Relaxed point defects in Ca2Pd4As3 (P-62m)

Each is one defect in a periodic cell, named by the atoms that it adds and removes. Nearby atoms may have rearranged, and its site needn't be the most stable one. Unless it was free, the lattice is the bulk crystal's, which may come from another functional.

One Ca vacancy (As36Ca23Pd48), relaxed in r2SCAN:
107
Lattice="0 0 12.5906 13.5711 0 0 -6.7856 11.7529 0" pbc="T T T"
Pd 0.008 0 0
As 2.4 0 0
As 8.451 0 0
Pd 3.914 2.106 0
As 12.37 2.065 0
Pd 9.738 2.188 0
Ca 6.779 3.904 0
As 2.424 4.098 0
Pd -0.045 4.395 0
Ca 10.571 5.156 0
Ca 3.785 6.597 0
Pd 6.741 7.358 0
As -4.361 7.655 0
Ca -0.006 7.849 0
Pd -2.872 9.647 0
Pd 2.952 9.565 0
As 5.585 9.688 0
Pd 7.829 1.457 2.045
Pd 1.044 10.296 2.045
Pd 3.778 0 2.068
Ca 11.001 0 2.066
As 5.363 2.011 2.053
Ca 1.248 2.181 2.101
Pd 11.644 3.184 2.084
As 9.094 3.6 2.095
Pd 4.133 4.196 2.072
As -0.902 5.635 2.087
Pd 1.598 5.665 2.097
As 5.884 6.118 2.087
Pd 8.383 6.088 2.097
Pd -2.652 7.556 2.072
As 2.309 8.153 2.095
Pd 4.858 8.569 2.084
Ca 8.034 9.572 2.101
As -1.423 9.742 2.053
Pd 0.019 0 4.166
As 2.424 0 4.168
Ca 5.998 0 4.2
As 8.816 0 4.214
As 12.373 2.071 4.189
Pd 3.904 2.159 4.161
Pd 9.752 2.279 4.19
Ca 6.782 3.927 4.199
As 2.395 4.121 4.187
Pd -0.053 4.438 4.198
Ca -2.982 5.18 4.191
Ca 3.804 6.573 4.191
Pd 6.732 7.315 4.198
As -4.39 7.632 4.187
Ca -0.003 7.826 4.199
Pd 2.966 9.474 4.19
Pd -2.881 9.594 4.161
As 5.588 9.682 4.189
Pd 3.705 0 6.295
Ca 11.078 0 6.295
Pd 7.877 1.453 6.295
As 5.349 2.041 6.295
Ca 1.271 2.173 6.295
Pd -1.812 3.232 6.295
As 9.143 3.606 6.295
Pd 4.124 4.217 6.295
As -0.884 5.66 6.295
Pd 1.616 5.674 6.295
As 5.902 6.093 6.295
Pd 8.401 6.079 6.295
Pd -2.662 7.536 6.295
As 2.357 8.147 6.295
Pd 4.973 8.521 6.295
Ca -5.514 9.58 6.295
As -1.436 9.712 6.295
Pd 1.092 10.3 6.295
Pd 0.019 0 8.425
As 2.424 0 8.423
Ca 5.998 0 8.391
As 8.816 0 8.376
As 12.373 2.071 8.402
Pd 3.904 2.159 8.43
Pd 9.752 2.279 8.4
Ca 6.782 3.927 8.392
As 2.395 4.121 8.403
Pd -0.053 4.438 8.393
Ca -2.982 5.18 8.4
Ca 3.804 6.573 8.4
Pd 6.732 7.315 8.393
As -4.39 7.632 8.403
Ca -0.003 7.826 8.392
Pd 2.966 9.474 8.4
Pd -2.881 9.594 8.43
As 5.588 9.682 8.402
Pd 3.778 0 10.523
Ca 11.001 0 10.525
Pd 7.829 1.457 10.545
As 5.363 2.011 10.538
Ca 1.248 2.181 10.49
Pd 11.644 3.184 10.506
As 9.094 3.6 10.495
Pd 4.133 4.196 10.518
As -0.902 5.635 10.504
Pd 1.598 5.665 10.493
As 5.884 6.118 10.504
Pd 8.383 6.088 10.493
Pd -2.652 7.556 10.518
As 2.309 8.153 10.495
Pd 4.858 8.569 10.506
Ca 8.034 9.572 10.49
As -1.423 9.742 10.538
Pd 1.044 10.296 10.545
